Relaxed surfaces of Mo3SbSe5 (Cm)

Miller indices refer to the conventional cell with roughly a = 13.1 Å, b = 10.1 Å, c = 5.8 Å, beta = 102.7°. A slab's termination, or an adsorbate's site, needn't be the most stable one. Unless it was free, the lattice is the bulk crystal's, which may come from another functional.

A (100) slab (12 Mo, 4 Sb and 20 Se atoms), relaxed in r2SCAN+rVV10 with the first 12 atoms held:
36
Lattice="5.8415 0 0 0 10.1116 0 0 0 24.619" pbc="T T F"
Se 4.995 0 10.625
Se 2.094 1.627 10.774
Se 4.992 3.347 10.789
Se 4.992 6.765 10.789
Se 2.094 8.484 10.774
Sb 1.979 5.056 10.974
Sb 0.647 5.056 13.645
Se 0.502 1.672 13.839
Se 3.452 3.326 13.813
Se 3.452 6.786 13.813
Se 0.502 8.439 13.839
Se 3.432 0 13.998
Sb 5.023 0 7.152
Se 2.078 1.692 7.449
Se 2.078 8.419 7.449
Se 4.969 3.351 7.479
Se 4.969 6.76 7.479
Se 2.057 5.056 7.657
Mo 3.023 0 9.082
Mo 0.165 1.713 9.123
Mo 0.007 5.056 9.138
Mo 0.165 8.398 9.123
Mo 3.064 3.279 9.167
Mo 3.064 6.833 9.167
Mo 4.36 5.056 15.412
Mo 1.448 0 15.503
Mo 4.444 1.728 15.5
Mo 1.556 3.282 15.469
Mo 1.556 6.829 15.469
Mo 4.444 8.384 15.5
Se 0.531 5.056 16.962
Se 3.466 3.392 17.132
Se 3.466 6.72 17.132
Se 0.529 1.685 17.162
Se 0.529 8.427 17.162
Sb 3.445 0 17.452

A (13-1) slab (30 Mo, 10 Sb and 50 Se atoms), relaxed in r2SCAN+rVV10 with the first 36 atoms held:
90
Lattice="10.8712 0 0 -5.4823 11.9128 0 0 0 28.7491" pbc="T T F"
Mo 10.361 1.012 11.912
Mo 5.067 5.022 11.924
Mo 2.194 7.031 11.929
Mo -3.126 10.868 11.906
Mo 7.71 3.03 12.048
Mo -0.471 8.923 12.042
Se 1.878 1.296 12.737
Se -0.742 3.401 12.725
Se 1.921 9.407 12.687
Se -0.785 11.348 12.703
Se 7.414 5.418 12.764
Sb 4.689 7.612 12.763
Se 8.157 0.777 13.107
Se 5.409 2.793 13.087
Se 2.811 4.876 13.109
Se -2.723 8.708 13.148
Sb 5.364 10.499 13.104
Se 0.012 6.74 13.186
Mo 9.344 2.217 14.805
Mo 6.477 4.274 14.811
Mo 1.184 8.284 14.823
Mo -1.689 10.292 14.827
Mo 1.127 0.272 14.941
Mo 3.826 6.292 14.947
Se 3.52 0.756 15.585
Se 0.813 2.697 15.601
Se -2.005 4.558 15.636
Se 6.245 6.663 15.623
Se 3.53 8.679 15.662
Sb 0.805 10.874 15.661
Se 9.746 0.057 16.046
Sb 6.963 1.848 16.002
Se 4.273 4.038 16.005
Se 1.525 6.055 15.985
Se -1.073 8.138 16.007
Se -3.872 10.002 16.085
Sb 2.259 6.9 6.818
Se -0.233 6.469 7.11
Se 10.043 0.337 7.164
Se 4.329 4.32 7.218
Se -3.628 10.297 7.179
Se 7.643 2.944 7.502
Mo 9.109 1.463 9.077
Mo 5.856 3.859 9.126
Mo 0.825 7.477 9.065
Mo -2.345 9.801 9.134
Mo -4.813 11.559 9.109
Mo 3.505 5.584 9.189
Sb 8.665 4.235 9.626
Se 0.169 9.874 9.696
Se 3.083 0.229 9.81
Se 0.477 2.086 9.812
Se 5.852 6.191 9.833
Se 3.144 8.048 9.788
Sb -1.738 7.343 10.146
Se 6.7 1.613 10.203
Se 1.183 5.38 10.264
Se 6.447 9.37 10.316
Se 3.79 11.268 10.297
Se 3.808 3.423 10.412
Mo -0.016 1.58 17.696
Mo 5.397 5.552 17.687
Mo 2.62 7.597 17.715
Mo -2.751 11.503 17.708
Mo -0.054 9.571 17.846
Mo 8.152 3.542 17.932
Se -0.214 4.037 18.379
Se 7.822 6.077 18.419
Se 5.109 7.994 18.375
Se 5.131 0.127 18.542
Se 2.379 10.016 18.499
Sb 2.605 2.254 18.563
Se -5.039 11.239 18.908
Se 8.674 1.268 19.012
Se 5.769 3.378 19.012
Se 0.375 7.3 18.958
Se -2.384 9.281 18.953
Sb 2.893 5.229 19.153
Mo -0.567 2.558 20.267
Mo 6.544 5.278 20.31
Mo -1.63 11.074 20.344
Mo 1.72 0.683 20.422
Mo 4.48 6.848 20.379
Mo 1.773 8.715 20.396
Sb 8.535 4.008 21.309
Se 0.243 9.975 21.621
Se 3.766 8.814 21.698
Se 0.635 2.058 22.245
Se 5.83 6.279 22.357
Se -2.555 11.746 22.431

A (131) slab (30 Mo, 10 Sb and 50 Se atoms), relaxed in r2SCAN+rVV10 with the first 36 atoms held:
90
Lattice="9.2626 0 0 4.6861 14.6556 0 0 0 27.4713" pbc="T T F"
Mo 4.443 1.321 11.409
Mo 6.814 3.903 11.434
Mo 11.468 8.639 11.369
Mo 4.62 11.212 11.375
Mo 9.168 6.23 11.522
Mo 6.938 13.55 11.494
Sb 4.928 8.562 11.72
Se 9.318 3.713 11.791
Se 2.419 6.168 11.804
Se 7.095 11.061 11.843
Se 6.931 1.392 11.877
Se 9.417 13.503 11.886
Se 11.874 10.688 12.82
Se 2.413 1.016 12.853
Se 7.112 5.916 12.926
Se 9.451 8.358 12.877
Se 4.824 13.239 12.856
Sb 4.591 3.49 12.998
Mo 8.658 4.328 14.134
Mo 11.073 6.902 14.14
Mo 6.319 11.666 14.174
Mo 8.69 14.248 14.199
Mo 6.359 1.919 14.288
Mo 4.128 9.239 14.259
Sb 2.118 4.251 14.485
Se 8.872 1.857 14.569
Se 4.285 6.751 14.608
Se 8.807 11.737 14.643
Se 11.194 14.058 14.556
Se 6.608 9.192 14.651
Se 6.642 4.047 15.642
Se 9.064 6.377 15.585
Se 11.277 8.928 15.621
Se 4.29 11.361 15.618
Se 4.302 1.606 15.691
Sb 6.468 13.835 15.763
Sb 3.916 11.861 6.365
Se 3.437 2.323 6.82
Se 5.542 4.89 6.846
Se 10.318 10.115 6.928
Se 13.19 14.327 6.951
Se 7.869 7.543 7.25
Mo 7.061 5.482 8.642
Mo 2.962 0.98 8.733
Mo 5.017 3.219 8.692
Mo 9.836 8.433 8.699
Mo 4.931 12.89 8.667
Mo 11.964 10.463 8.752
Sb 7.725 12.872 8.886
Se 2.98 7.981 9.016
Se 5.269 10.438 9.035
Se 5.361 0.706 9.096
Se 7.536 3.104 9.093
Se 9.657 5.8 9.067
Se 0.811 0.396 9.957
Se 5.152 5.319 10.14
Sb 7.428 7.821 10.11
Se 12.214 12.633 10.088
Se 2.949 2.973 10.153
Se 9.947 10.326 10.231
Mo 5.845 0.072 16.893
Mo 8.207 2.577 16.898
Mo 3.536 7.352 16.933
Mo 5.824 9.846 16.931
Mo 10.575 4.934 17.018
Mo 8.222 12.25 17.175
Sb 13.31 14.508 17.247
Se 6.089 7.312 17.279
Se 8.367 9.656 17.33
Se 10.802 12.213 17.272
Se 1.477 2.376 17.368
Se 3.823 4.832 17.374
Se 6.139 2.208 18.4
Se 8.376 4.66 18.428
Se 10.699 7.109 18.411
Se 5.973 11.877 18.518
Se 8.509 14.492 18.477
Sb 3.509 9.593 18.704
Mo 9.584 2.841 19.435
Mo 7.234 10.018 19.43
Mo 10.476 13.371 19.37
Mo 7.871 0.928 19.486
Mo 3.224 5.796 19.466
Mo 5.46 8.067 19.461
Sb 9.106 11.499 20.361
Se 5.291 5.89 20.635
Se 2.075 4.174 20.698
Se 11.881 13.817 21.214
Se 6.941 8.639 21.348
Se 9.191 1.655 21.462

A (021) slab (24 Mo, 8 Sb and 40 Se atoms), relaxed in r2SCAN+rVV10 with the first 26 atoms held:
72
Lattice="9.2626 0 0 1.8763 10.7081 0 0 0 29.5498" pbc="T T F"
Se 3.353 0.6 12.132
Mo 9.624 9.024 12.359
Se 1.122 2.993 12.604
Se 2.865 8.932 12.754
Mo 7.253 6.523 13.002
Se 8.045 0.646 13.281
Se 9.741 6.712 13.437
Mo 5.061 4.2 13.711
Sb 7.401 9.029 13.978
Se 7.541 4.256 14.102
Mo 2.744 1.912 14.2
Se 5.223 6.601 14.476
Se 5.218 1.887 14.691
Mo 2.205 10.132 14.859
Se 2.948 4.252 15.108
Sb 4.928 10.148 15.218
Mo 9.168 7.844 15.629
Se 0.735 1.778 15.732
Se 2.419 7.857 15.917
Mo 6.814 5.574 16.144
Se 9.451 10.25 16.388
Se 9.318 5.482 16.538
Mo 4.443 3.072 16.787
Se 7.112 7.904 17.066
Se 6.931 3.262 17.221
Mo 2.252 0.75 17.495
Se 8.866 0.373 7.079
Sb 8.822 7.944 7.446
Se 3.45 6.345 7.896
Se 6.41 8.797 7.973
Se 6.449 4.028 8.205
Mo 5.813 6.391 8.229
Mo 1.149 1.318 8.729
Se 3.736 1.658 8.772
Mo 4.058 4.189 9.095
Se 1.491 3.813 9.159
Mo 10.268 10.02 9.272
Se 3.459 9.879 9.766
Mo 7.935 7.774 9.974
Sb 8.353 1.922 10.234
Se 10.423 7.713 10.311
Mo 5.981 5.511 10.416
Se 8.139 10.16 10.653
Mo 2.952 2.709 11.03
Se 8.337 5.421 10.96
Sb 5.674 2.88 11.361
Se 5.792 7.808 11.361
Se 3.601 5.201 11.54
Mo 0.855 0.557 11.791
Sb 4.608 5.618 17.717
Se 4.746 0.796 17.908
Mo 1.769 9.146 18.035
Se 2.366 3.18 18.197
Se 4.283 9.121 18.484
Mo 8.661 6.709 18.635
Se 9.291 0.849 18.83
Sb 2.152 6.54 19.059
Mo 6.37 4.401 19.384
Se 8.882 9.15 19.472
Mo 3.991 2.229 19.819
Se 8.926 4.352 19.767
Se 6.605 6.853 20.252
Mo 3.404 10.42 20.375
Se 6.449 2.261 20.549
Se 4.209 4.495 20.77
Mo 10.203 7.8 20.991
Se 3.806 0.224 21.38
Mo 8.558 6.069 21.448
Sb 1.955 2.104 21.618
Se 3.303 8.391 21.971
Se 10.907 10.065 22.186
Se 9.624 6.959 23.338

A (021) slab (36 Mo, 12 Sb and 60 Se atoms), relaxed in r2SCAN+rVV10 with the first 26 atoms held:
108
Lattice="9.2626 0 0 1.8763 10.7081 0 0 0 37.1187" pbc="T T F"
Se 2.419 7.857 15.917
Mo 6.814 5.574 16.144
Se 9.451 10.25 16.388
Se 9.318 5.482 16.538
Mo 4.443 3.072 16.787
Se 7.112 7.904 17.066
Se 6.931 3.262 17.221
Mo 2.252 0.75 17.495
Sb 4.591 5.578 17.762
Se 4.731 0.806 17.887
Mo 1.81 9.169 17.984
Se 2.413 3.15 18.26
Se 4.285 9.144 18.475
Mo 8.658 6.681 18.643
Se 9.401 0.802 18.892
Sb 2.118 6.698 19.002
Mo 6.359 4.393 19.413
Se 9.064 9.036 19.516
Se 8.872 4.407 19.701
Mo 4.004 2.123 19.928
Se 6.642 6.8 20.173
Se 6.508 2.031 20.323
Mo 3.51 10.33 20.571
Se 4.302 4.453 20.85
Se 5.997 10.52 21.006
Mo 10.581 8.008 21.28
Se 9.011 0.192 7.065
Sb 8.945 7.768 7.463
Se 3.537 6.186 7.92
Se 6.527 8.639 7.957
Se 6.566 3.906 8.289
Mo 5.892 6.249 8.264
Mo 1.279 1.137 8.729
Se 3.851 1.494 8.855
Mo 4.152 4.028 9.139
Se 1.584 3.639 9.168
Mo 10.389 9.859 9.267
Se 3.566 9.717 9.812
Mo 8.034 7.646 9.985
Sb 8.458 1.768 10.18
Se 10.522 7.578 10.352
Mo 6.054 5.407 10.473
Se 8.256 10.032 10.634
Se 8.413 5.342 11.035
Mo 3.005 2.572 11.091
Sb 5.737 2.745 11.368
Se 5.898 7.734 11.369
Se 3.623 5.12 11.499
Mo 0.946 0.432 11.799
Se 3.443 0.429 12.209
Mo 9.725 8.919 12.385
Se 1.081 2.887 12.59
Se 2.937 8.844 12.865
Mo 7.37 6.536 13.047
Se 8.118 0.562 13.228
Se 9.847 6.648 13.524
Mo 5.02 4.193 13.599
Sb 7.477 9.079 13.965
Se 7.494 4.23 14.094
Mo 2.747 1.844 14.186
Se 5.249 6.58 14.422
Se 5.227 1.901 14.653
Mo 2.237 10.134 14.894
Se 2.954 4.224 15.04
Sb 4.945 10.092 15.294
Mo 9.182 7.844 15.633
Se 0.739 1.786 15.734
Sb 1.772 2.147 21.521
Se 3.803 8.058 21.658
Mo 8.258 5.722 21.771
Se 10.735 10.413 22.032
Se 1.467 5.697 22.28
Mo 5.832 3.228 22.44
Se 8.449 8.076 22.65
Sb 8.541 3.257 22.835
Mo 3.528 0.951 23.189
Se 6.224 5.587 23.279
Se 6.03 0.979 23.572
Mo 3.089 9.395 23.683
Se 3.8 3.353 23.947
Se 5.573 9.323 24.136
Mo 9.922 6.916 24.35
Se 1.441 1.026 24.576
Se 3.154 7.117 24.803
Mo 7.693 4.586 25.1
Sb 10.093 9.48 25.226
Se 0.934 4.649 25.509
Mo 5.354 2.286 25.644
Se 7.822 7.037 25.736
Se 7.863 2.268 26.116
Mo 4.861 10.567 26.201
Se 5.462 4.709 26.403
Sb 7.62 10.385 26.689
Mo 2.566 8.263 26.944
Se 3.18 2.298 27.032
Mo 9.42 6.103 27.389
Se 5.119 8.216 27.362
Se 0.912 0.011 27.786
Mo 6.952 3.59 27.975
Se 2.608 6.162 28.162
Se 9.647 8.386 28.298
Mo 4.49 0.97 28.578
Se 9.219 4.128 28.988
Mo 4.721 9.946 29.022
Sb 7.356 6.014 29.16
Se 6.831 1.583 29.597
Se 5.167 3.255 29.764
Se 3.874 0.146 30.924

A (001) slab (36 Mo, 12 Sb and 60 Se atoms), relaxed in r2SCAN+rVV10 with the first 42 atoms held:
108
Lattice="8.2381 0 0 -4.1731 15.9669 0 0 0 31.7019" pbc="T T F"
Se 3.105 0.249 12.997
Se 1.007 2.948 12.997
Se -0.92 5.688 13.035
Se 5.138 8.232 12.997
Se 3.04 10.931 12.997
Se 1.112 13.672 13.035
Se 5.638 2.264 13.667
Se 3.585 4.905 13.667
Se -0.568 10.248 13.667
Se -2.621 12.888 13.667
Sb 1.634 7.674 13.851
Sb 3.666 15.657 13.851
Mo 3.182 2.473 14.186
Mo 5.214 10.457 14.186
Mo 1.148 5.074 14.361
Mo -1.005 7.844 14.361
Mo 3.181 13.057 14.361
Mo 1.027 15.828 14.361
Sb 1.437 1.117 15.722
Sb 3.47 9.101 15.722
Se -0.532 3.929 15.876
Se 5.709 6.499 15.876
Se 1.501 11.912 15.876
Se -0.497 14.482 15.876
Se 3.996 3.106 16.496
Se -2.21 11.089 16.496
Se 6.176 0.589 16.556
Se 2.094 5.84 16.556
Se -0.029 8.572 16.556
Se 4.127 13.824 16.556
Mo -0.348 6.133 17.118
Mo 1.684 14.116 17.118
Mo 3.728 0.668 17.168
Mo 1.567 3.448 17.168
Mo 5.761 8.651 17.168
Mo 3.599 11.432 17.168
Se 0.024 2.184 18.705
Se 6.335 4.924 18.743
Se 4.155 7.468 18.705
Se 2.057 10.167 18.705
Se 0.129 12.908 18.743
Se -2.051 15.452 18.705
Se 5.468 2.234 7.035
Se 3.589 4.829 7.053
Se -0.442 10.285 7.059
Se 0.346 6.585 7.326
Se 2.18 14.615 7.308
Sb 0.166 0.237 7.649
Se 3.989 11.42 7.584
Sb 2.393 8.144 7.723
Se -1.792 13.508 7.885
Mo -1.973 11.209 8.68
Mo 5.908 0.726 8.837
Mo -0.121 8.652 8.819
Mo 4.075 13.683 8.77
Mo 4.107 3.213 8.851
Mo 2.2 5.564 8.857
Sb 2.26 1.769 9.925
Sb 4.321 9.804 9.953
Se 0.416 4.59 10.202
Se -1.595 7.226 10.164
Se 0.354 15.229 10.208
Se 2.402 12.625 10.255
Se 7.139 1.369 10.807
Se 3.102 6.592 10.833
Se 0.998 9.328 10.829
Se -3.167 14.594 10.821
Se 5.121 3.976 10.867
Se -1.152 11.887 10.875
Mo 4.677 1.492 11.449
Mo 0.633 6.868 11.416
Mo -1.477 9.438 11.435
Mo 2.633 14.88 11.413
Mo 2.605 4.169 11.452
Mo 4.595 12.175 11.471
Se 4.646 1.629 19.339
Se 2.589 4.181 19.33
Se -1.517 9.469 19.401
Se 4.862 12.116 19.367
Sb 0.714 6.984 19.549
Sb 2.532 14.804 19.702
Mo 2.182 1.756 19.947
Mo 4.269 9.68 19.896
Mo 0.176 4.357 20.009
Mo 6.289 7.072 20.041
Mo 2.517 12.097 19.97
Mo -0.085 15.316 20.064
Sb 0.25 0.39 21.377
Se 6.779 3.104 21.475
Se 4.753 5.581 21.504
Sb 2.517 8.375 21.601
Mo 0.924 13.461 21.731
Se -1.584 14.001 21.756
Mo 2.548 11.13 22.03
Se 3.092 2.643 22.133
Se 1.142 5.114 22.239
Se -0.946 7.737 22.336
Se 4.912 10.169 22.376
Se 0.119 11.212 22.369
Se 0.813 15.943 22.429
Mo 2.47 0.379 22.733
Mo -1.297 5.253 22.708
Mo 0.661 2.679 22.796
Mo 4.884 7.596 22.836
Se 2.907 13.345 23.203
Se -0.976 3.911 24.634
Se 1.408 1.228 24.726
Se 4.424 7.139 24.978

A (31-2) slab (36 Mo, 12 Sb and 60 Se atoms), relaxed in r2SCAN+rVV10 with the first 38 atoms held:
108
Lattice="9.2626 0 0 4.5857 15.8533 0 0 0 29.8943" pbc="T T F"
Se 6.917 8.697 12.379
Se 3.851 10.8 12.402
Mo 6.101 15.631 12.528
Se 5.381 1.442 12.751
Se 12.86 15.412 12.869
Mo 7.49 6.337 13.099
Se 11.435 8.031 13.185
Se 4.976 6.122 13.29
Mo 4.257 13.068 13.479
Sb 10.796 12.799 13.718
Sb 8.323 14.469 13.654
Mo 5.585 3.726 13.794
Se 9.546 5.267 14.059
Se 3.111 3.391 14.155
Mo 11.597 10.254 14.37
Se 6.273 11.89 14.462
Se 9.117 9.935 14.603
Mo 3.886 1.063 14.768
Se 1.398 0.619 14.936
Se 7.594 2.722 14.959
Mo 9.844 7.553 15.084
Se 4.448 9.218 15.308
Se 7.34 7.335 15.426
Mo 6.556 14.113 15.655
Se 10.502 15.806 15.741
Se 4.043 13.898 15.847
Mo 8 4.99 16.036
Sb 2.804 6.391 16.21
Sb 5.277 4.722 16.275
Mo 4.652 11.501 16.35
Se 8.613 13.042 16.616
Se 11.44 11.167 16.711
Mo 6.078 2.176 16.926
Se 10.017 3.812 17.018
Se 3.598 1.857 17.159
Mo 2.952 8.838 17.324
Se 9.727 8.395 17.492
Se 6.661 10.497 17.515
Se 10.866 14.772 6.363
Se 2.877 5.509 6.729
Se 10.412 11.207 7.262
Se 2.168 2.105 7.656
Sb 8.399 12.675 7.854
Mo 12.426 15.598 7.962
Se 8.754 8.211 8.126
Sb 5.536 14.672 8.286
Mo 4.407 6.239 8.356
Mo 11.087 13.482 8.476
Se 9.836 3.519 8.63
Se 6.687 5.559 8.848
Mo 3.116 4.268 8.939
Mo 8.975 10.358 9.249
Se 6.405 10.123 9.274
Se 3.634 12.167 9.398
Mo 0.987 1.236 9.789
Se 4.917 2.925 9.811
Se 7.718 1.044 9.991
Mo 6.97 7.898 10
Se 4.433 7.648 10.341
Se 11.036 9.494 10.267
Se 3.083 0.225 10.6
Mo 13.019 14.473 10.552
Se 10.454 14.215 10.694
Mo 5.188 5.237 10.948
Sb 9.202 6.732 11.018
Mo 11.13 11.812 11.241
Sb 2.417 5.104 11.3
Se 8.634 11.473 11.47
Se 5.809 13.364 11.491
Mo 3.269 2.471 11.765
Se 7.231 4.111 11.918
Se 0.787 2.185 12.076
Mo 9.423 9.151 12.194
Mo 8.883 15.351 17.684
Se 8.114 1.117 17.966
Se 6.395 15.113 17.986
Mo 10.278 6.012 18.178
Se 7.762 5.824 18.386
Mo 7.048 12.746 18.572
Sb 11.14 14.189 18.643
Se 5.026 7.813 18.711
Sb 4.308 12.824 18.769
Mo 8.413 3.446 18.931
Se 3.109 4.868 19.086
Se 5.929 3.031 19.299
Mo 4.984 10.385 19.333
Se 1.26 2.353 19.729
Se 11.808 9.569 19.73
Se 9.133 11.553 19.709
Mo 6.58 0.667 19.986
Se 4.035 0.478 20.072
Mo 3.101 7.051 20.254
Mo 9.343 14.026 20.518
Se 9.961 6.798 20.574
Mo 6.977 10.816 20.768
Mo 1.51 4.444 21.021
Se 13.459 15.654 21.005
Se 6.939 13.384 21.086
Mo 5.153 8.577 21.184
Sb 7.956 4.552 21.417
Se 7.514 8.538 21.641
Mo 9.107 2.121 21.7
Se 4.732 10.942 21.834
Sb 4.123 5.404 22.138
Se 10.851 14.79 22.115
Se 6.708 1.95 22.305
Se 3.33 7.817 22.743
Se 1.505 3.128 23.155

A (112) slab (36 Mo, 12 Sb and 60 Se atoms), relaxed in r2SCAN+rVV10 with the first 38 atoms held:
108
Lattice="8.2381 0 0 3.1902 17.6776 0 0 0 30.0736" pbc="T T F"
Se 10.421 17.162 12.445
Se 7.285 6.225 12.474
Mo 6.228 13.801 12.739
Se 5.755 9.606 12.909
Se 5.791 16.299 12.858
Mo 1.494 6.102 13.079
Se 9.465 8.626 13.23
Se 0.92 2.066 13.366
Mo 8.246 16.329 13.417
Se 4.653 1.121 13.711
Se 7.752 12.038 13.738
Mo 3.656 8.733 13.977
Se 3.1 4.486 14.151
Se 3.129 11.195 14.169
Mo 7.09 1.057 14.422
Sb 9.991 14.55 14.433
Sb 6.604 3.682 14.779
Mo 5.571 11.29 14.796
Se 5.198 7.041 15.023
Se 5.252 13.781 15.051
Mo 1.005 3.679 15.317
Se 8.806 6.177 15.436
Se 3.722 17.161 15.486
Mo 7.7 13.658 15.656
Se 7.433 16.182 15.808
Se 7.126 9.622 15.943
Mo 3.024 6.208 15.994
Se 2.529 1.916 16.316
Se 2.621 8.677 16.289
Mo 9.862 16.289 16.554
Se 6.144 1.073 16.747
Se 9.306 12.042 16.729
Sb 4.768 4.429 17.01
Mo 5.057 8.613 17
Mo 0.348 1.169 17.373
Sb 4.572 11.238 17.356
Se 8.268 3.659 17.629
Se 3.166 14.596 17.6
Se 2.632 0.68 6.327
Se 9.495 10.759 6.727
Se 6.107 1.37 7.542
Se 4.288 12.393 7.725
Mo 5.621 16.597 7.884
Se 7.789 4.803 8.15
Mo 9.264 9.033 8.31
Se 3.755 3.395 8.427
Mo 3.895 0.766 8.531
Se 6.872 14.609 8.535
Se 2.457 13.545 8.604
Se 2.213 7 8.92
Mo 2.49 10.85 8.97
Mo 6.004 3.408 9.334
Sb 5.698 6.159 9.321
Sb 9.322 17.009 9.316
Se 4.314 9.512 9.843
Mo 4.724 13.896 9.793
Se 4.271 16.413 9.873
Mo 8.301 6.216 10.199
Se 7.81 2.007 10.342
Se 7.843 8.773 10.268
Mo 6.754 16.297 10.526
Se 3.151 1.122 10.811
Se 6.212 12.155 10.791
Mo 2.132 8.675 10.93
Se 1.589 4.474 11.126
Se 9.824 11.187 11.182
Mo 5.666 1.162 11.426
Se 5.166 3.64 11.622
Se 8.351 14.633 11.551
Mo 4.096 11.189 11.812
Sb 3.91 6.88 11.925
Mo 7.629 3.739 12.196
Sb 3.571 13.813 12.198
Mo 7.192 11.279 17.906
Se 6.735 13.762 17.964
Mo 2.469 3.629 18.236
Se 6.751 7.152 18.159
Se 2.149 6.149 18.354
Mo 9.191 13.831 18.601
Se 5.146 17.322 18.571
Se 8.823 16.328 18.847
Mo 4.555 6.126 18.971
Se 8.841 9.72 19.109
Mo 3.03 16.307 19.422
Se 4.046 2.067 19.507
Sb 2.748 12.09 19.699
Se 4.168 8.535 19.798
Sb 7.321 1.217 20.056
Mo 6.661 8.985 20.076
Se 6.037 4.603 20.28
Se 6.177 11.424 20.253
Mo 1.811 1.457 20.45
Se 1.378 3.967 20.484
Se 8.022 13.981 20.832
Se 4.34 14.656 20.84
Mo 8.634 11.565 20.927
Mo 3.781 4.056 21.07
Mo 5.178 6.694 21.34
Se 7.681 7.173 21.583
Mo 10.303 14.069 21.689
Mo 3.531 16.817 21.816
Se 6.127 17.264 21.832
Se 0.454 1.602 22.688
Sb 7.19 9.482 22.67
Sb 3.121 1.953 22.998
Se 3.705 5.664 22.988
Se 10.019 11.973 22.968
Se 9.85 16.009 23.112

A (11-2) slab (30 Mo, 10 Sb and 50 Se atoms), relaxed in r2SCAN+rVV10 with the first 33 atoms held:
90
Lattice="8.2381 0 0 -5.156 16.2389 0 0 0 28.5169" pbc="T T F"
Sb 4.453 11.785 11.843
Se -1.227 13.919 11.869
Mo 2.131 7.537 11.984
Se 6.621 4.663 12.322
Se 4.088 2.54 12.403
Mo -3.656 14.476 12.378
Mo 4.165 5.041 12.734
Se 0.953 11.583 12.809
Se -1.546 9.403 12.902
Se 6.268 0.172 13.333
Sb 0.584 2.317 13.399
Mo -1.494 11.873 13.355
Mo 6.183 2.657 13.816
Se 0.451 6.997 13.805
Se 3.077 9.026 13.77
Mo 0.635 9.497 14.193
Se -2.621 15.9 14.2
Se 3.04 13.832 14.261
Sb 2.42 4.311 14.649
Se 4.979 6.445 14.675
Mo 0.099 0.063 14.79
Se -0.568 13.427 15.128
Mo 2.55 7.002 15.184
Se -3.1 11.305 15.209
Mo -3.024 13.805 15.54
Se -1.079 4.109 15.615
Se 4.659 1.929 15.708
Se -0.92 8.937 16.139
Mo 4.711 4.398 16.161
Sb 1.634 11.082 16.205
Se 1.045 1.551 16.575
Mo -1.005 11.421 16.622
Se 1.501 15.762 16.611
Se 0.681 8.817 6.39
Se 3.02 15.083 6.846
Sb 1.464 0.887 7.2
Se 3.671 7.731 8.062
Mo -0.225 10.155 8.094
Se 1.247 5.811 8.347
Se -1.8 14.497 8.479
Mo 7.413 0.475 8.584
Se 5.615 4.849 8.727
Mo 1.332 8.395 8.812
Se 3.927 12.489 8.778
Sb 3.577 3.212 8.875
Mo -4.247 15.075 9.296
Se 0.463 12.104 9.37
Se -2.169 9.947 9.531
Mo 3.398 5.829 9.637
Se -0.139 2.619 9.805
Mo -2.034 12.552 9.912
Se 5.503 0.585 10.138
Mo 5.712 3.088 10.603
Se -0.074 7.581 10.639
Sb 2.686 9.854 10.565
Se 2.057 0.287 10.948
Mo -0.013 10.097 11.008
Se 2.402 14.414 11.081
Mo 7.826 0.664 11.408
Se 4.578 7.148 11.386
Se 1.952 5.034 11.489
Mo 6.794 2.008 17.031
Se 3.69 8.291 17.005
Se 1.038 6.347 17.415
Mo 1.213 8.901 17.436
Sb 3.541 13.126 17.609
Se -2.319 14.988 17.735
Se 3.107 3.692 17.971
Se 5.793 5.835 18.026
Mo -4.774 15.927 17.993
Mo 3.383 6.102 18.408
Se -2.592 10.403 18.526
Se 0.074 12.42 18.725
Se 5.058 1.306 18.772
Sb -0.267 3.706 18.862
Mo -0.245 9.831 19.237
Mo -2.325 12.773 19.214
Mo 5.231 3.714 19.361
Se 2.198 10.013 19.483
Mo 1.486 7.638 19.657
Se 1.331 1.039 20.037
Se 1.92 15.259 19.991
Mo 7.048 1.603 20.127
Mo -3.825 14.685 20.054
Se 3.824 7.427 20.596
Se -0.776 7.815 20.576
Sb 3.035 4.998 20.898
Se -1.538 14.534 20.918
Se 4.164 12.393 20.958
Se 5.953 3.118 21.683

A (11-1) slab (18 Mo, 6 Sb and 30 Se atoms), relaxed in r2SCAN+rVV10 with the first 24 atoms held:
54
Lattice="8.2381 0 0 1.0496 9.2029 0 0 0 30.0156" pbc="T T F"
Se 2.946 1.752 12.198
Sb 7.839 6.635 12.241
Mo 0.517 2.438 12.513
Mo 5.2 7.086 12.535
Se 5.285 4.572 12.833
Sb 1.437 8.915 12.824
Se 1.553 4.349 13.814
Se 6.176 9.017 13.806
Mo 2.679 0.256 14.237
Mo 7.354 4.912 14.253
Se 7.213 2.399 14.502
Se 3.676 6.969 14.558
Se 3.605 2.278 15.452
Se 8.3 6.874 15.5
Mo 1.149 2.764 15.729
Mo 5.857 7.453 15.759
Se 1.073 0.281 16.176
Se 5.674 4.954 16.152
Se 1.963 4.693 17.149
Sb 5.807 0.372 17.192
Mo 3.168 0.823 17.486
Mo 7.772 5.378 17.464
Sb 7.643 2.652 17.775
Se 4.302 7.512 17.784
Sb 7.975 2.845 6.963
Se 6.247 1.132 7.767
Se 3.751 4.109 8.438
Se 7.211 5.706 8.707
Se 2.405 1.07 8.762
Mo 6.074 3.477 8.84
Mo 8.237 1.611 9.39
Mo 4.983 5.822 9.731
Se 0.972 8.427 9.692
Se 5.6 8.287 10.301
Se 1.062 3.751 10.431
Mo 3.238 8.988 10.807
Mo 6.918 4.549 10.938
Se 6.431 2.035 11.118
Se 3.066 6.452 11.219
Se 0.945 7.139 18.775
Mo 6.746 7.525 18.961
Mo 1.716 3.135 19.139
Se 4.173 2.384 19.2
Se 1.514 0.619 19.451
Se 5.948 5.234 19.508
Mo 4.993 9.128 19.865
Mo 8.32 5.411 20.353
Se 7.914 2.937 20.743
Se 2.485 4.688 20.78
Se 7.26 9.132 20.878
Mo 6.335 6.881 21.413
Se 3.988 7.54 21.58
Se 8.592 6.693 22.603
Sb 7.114 4.643 22.94
